LaCu2PS2 (I4/mmm)

LaCu2PS2 was derived from YCu2PS2 (I4/mmm; itself a randomly generated crystal) by replacing Y by La.

Structure relaxed by PBEsol in the program VASP. Relaxed separately: the machine-learned potential MACE-MPA-0.

Computing times, on virtual CPUs of a shared server
Method | k-points | One run
PBEsol (VASP) | 10×10×10 | 6.9 min on 1 CPU
MACE-MPA-0 | n/a | under 1 s on 1 CPU
One run is the wall time to compute the 6-atom cell from scratch, at fixed geometry with those k-points, plus any analysis of its bands, orbitals and charges, which differs between methods.

A machine-learned potential finds that this structure, once disturbed, distorts and gains at least 247 meV per atom. The density of states is a broadened average over interpolated bands, and can be 20% or more from the value at the Fermi level itself. The formation energy's elemental references include orthorhombic P and the S8 molecule.

The crystal is tetragonal (I4/mmm). Its primitive cell in extended XYZ format, in Å:
6
Lattice="0 -4.027 0 -4.027 0 0 2.0135 -2.0135 -8.0911" pbc="T T T"
P 0 0 0
S 0 -4.027 -5.186
S -2.013 -2.013 -2.905
Cu 0 -2.013 -4.046
Cu -2.013 -4.027 -4.046
La -2.013 -2.013 0

Property | PBEsol | MACE-MPA-0
Formation energy (eV/atom) | −0.457 | −0.486
Volume per atom (Å³) | 21.87 | 22.87
Density of states at E_F (states/eV per atom) | 1.31 | n/a

It has no band gap in PBEsol, and the states at the Fermi level are mainly Cu d and S p.

At 0 K, MACE-MPA-0 finds it unstable, with imaginary vibration at the zone centre (down to 26i cm⁻¹).